Relaxed surfaces of SrNi2As2O8 (R-3)

Miller indices refer to the conventional cell with roughly a = 4.9 Å, c = 22.3 Å. A slab's termination, or an adsorbate's site, needn't be the most stable one. Unless it was free, the lattice is the bulk crystal's, which may come from another functional.

A (0001) slab (8 As, 8 Ni, 32 O and 4 Sr atoms), relaxed in r2SCAN+U:
52
Lattice="4.9386 0 0 0 8.5539 0 0 0 30.2706" pbc="T T F"
O 2.481 1.016 8.003
O 4.899 6.092 7.991
Sr 0.018 8.499 8.136
As 2.489 1.397 9.641
As 4.933 5.721 9.609
O 0.853 1.358 10.143
O 3.264 2.818 10.1
O 0.809 4.321 10.117
O 3.347 5.7 10.233
O 3.368 0.057 10.268
O 0.783 7.142 10.253
Ni 4.932 2.855 11.296
Ni 2.468 4.282 11.349
Ni 2.49 7.123 11.376
Ni 0.021 8.546 11.56
O 1.633 2.808 12.514
O 4.115 1.502 12.633
O 4.155 4.252 12.559
O 1.627 5.725 12.593
O 1.733 0.004 12.66
O 4.085 7.075 12.679
As 0.004 5.658 13.126
As 2.481 1.469 13.151
O 2.462 1.539 14.805
O 0.006 5.602 14.782
Sr 2.504 7.069 15.087
Sr 4.905 2.907 15.19
O 2.465 4.374 15.491
O 0.008 8.439 15.467
As 2.467 4.319 17.147
As 4.928 8.508 17.121
O 0.737 1.419 17.612
O 3.324 2.901 17.594
O 3.294 8.475 17.639
O 0.844 4.251 17.68
O 3.255 5.725 17.713
O 0.838 7.169 17.757
Ni 2.45 1.431 18.713
Ni 4.919 2.853 18.898
Ni 0.003 5.695 18.923
Ni 2.478 7.122 18.977
O 4.041 1.365 20.005
O 1.689 2.834 20.02
O 4.063 4.277 20.039
O 1.618 0.065 20.13
O 1.662 5.656 20.155
O 4.146 7.158 20.172
As 4.921 0.026 20.632
As 2.477 4.256 20.663
Sr 2.453 1.477 22.138
O 4.929 0.406 22.27
O 2.511 3.885 22.281
